Relaxed structures from a DFT study of gaseous YCl2(NHMe); name: dichloro(methylamido)yttrium

They can include metastable forms and fragments. An ion may have rearranged or come apart. Learned potentials proposed many of the starting structures.

The neutral form of YCl2(NHMe) (1 C, 2 Cl, 4 H, 1 N and 1 Y atoms, singlet), relaxed in ωB97X-D3(BJ):
9
pbc="F F F"
Y -1.469 0.139 0.957
Cl -3.433 -1.308 1.294
Cl -1.037 2.368 1.926
C 1.24 0.081 -0.698
N 0.01 -0.615 -0.324
H 1.275 1.062 -0.211
H 1.307 0.257 -1.778
H 2.139 -0.464 -0.388
H -0.033 -1.521 -0.778

The cation of YCl2(NHMe) (1 C, 2 Cl, 4 H, 1 N and 1 Y atoms, charge +1, doublet), relaxed in ωB97X-D3(BJ):
9
pbc="F F F"
Y -1.35 -0.112 1.621
Cl -3.367 -0.976 0.716
Cl -0.999 2.241 1.642
C 1.174 0.129 -0.671
N 0.168 -0.711 -0.097
H 1.325 1.034 -0.086
H 0.865 0.398 -1.695
H 2.112 -0.431 -0.791
H 0.072 -1.573 -0.64

The anion of YCl2(NHMe) (1 C, 2 Cl, 4 H, 1 N and 1 Y atoms, charge -1, doublet), relaxed in ωB97X-D3(BJ):
9
pbc="F F F"
Y -1.232 -0.079 1.43
Cl -3.48 -1.158 1.007
Cl -1.155 2.438 1.658
C 1.227 0.07 -0.699
N 0.075 -0.643 -0.179
H 1.369 1 -0.136
H 1.117 0.361 -1.756
H 2.166 -0.499 -0.613
H -0.088 -1.489 -0.712

The neutral form of YCl(NHMe) (1 C, 1 Cl, 4 H, 1 N and 1 Y atoms, doublet), relaxed in ωB97X-D3(BJ):
8
pbc="F F F"
Y 0.73 -0.035 2.118
Cl 2.334 1.803 1.928
C -0.407 -0.073 -0.96
N -0.385 -0.58 0.415
H 0.32 0.738 -1.067
H -1.388 0.331 -1.236
H -0.141 -0.847 -1.69
H -1.064 -1.337 0.492

The cation of YCl(NHMe) (1 C, 1 Cl, 4 H, 1 N and 1 Y atoms, charge +1, singlet), relaxed in ωB97X-D3(BJ):
8
pbc="F F F"
Y 0.497 -0.667 2.083
Cl 2.162 1.009 2.141
C -0.285 0.231 -0.914
N -0.46 -0.638 0.276
H 0.501 0.964 -0.725
H -1.209 0.768 -1.137
H 0.001 -0.362 -1.785
H -1.207 -1.304 0.062

The anion of YCl(NHMe) (1 C, 1 Cl, 4 H, 1 N and 1 Y atoms, charge -1, singlet), relaxed in ωB97X-D3(BJ):
8
pbc="F F F"
Y 0.703 0.022 2.155
Cl 2.449 1.835 2.14
C -0.429 -0.11 -1.01
N -0.38 -0.522 0.383
H 0.286 0.701 -1.179
H -1.417 0.271 -1.312
H -0.162 -0.919 -1.709
H -1.05 -1.279 0.532
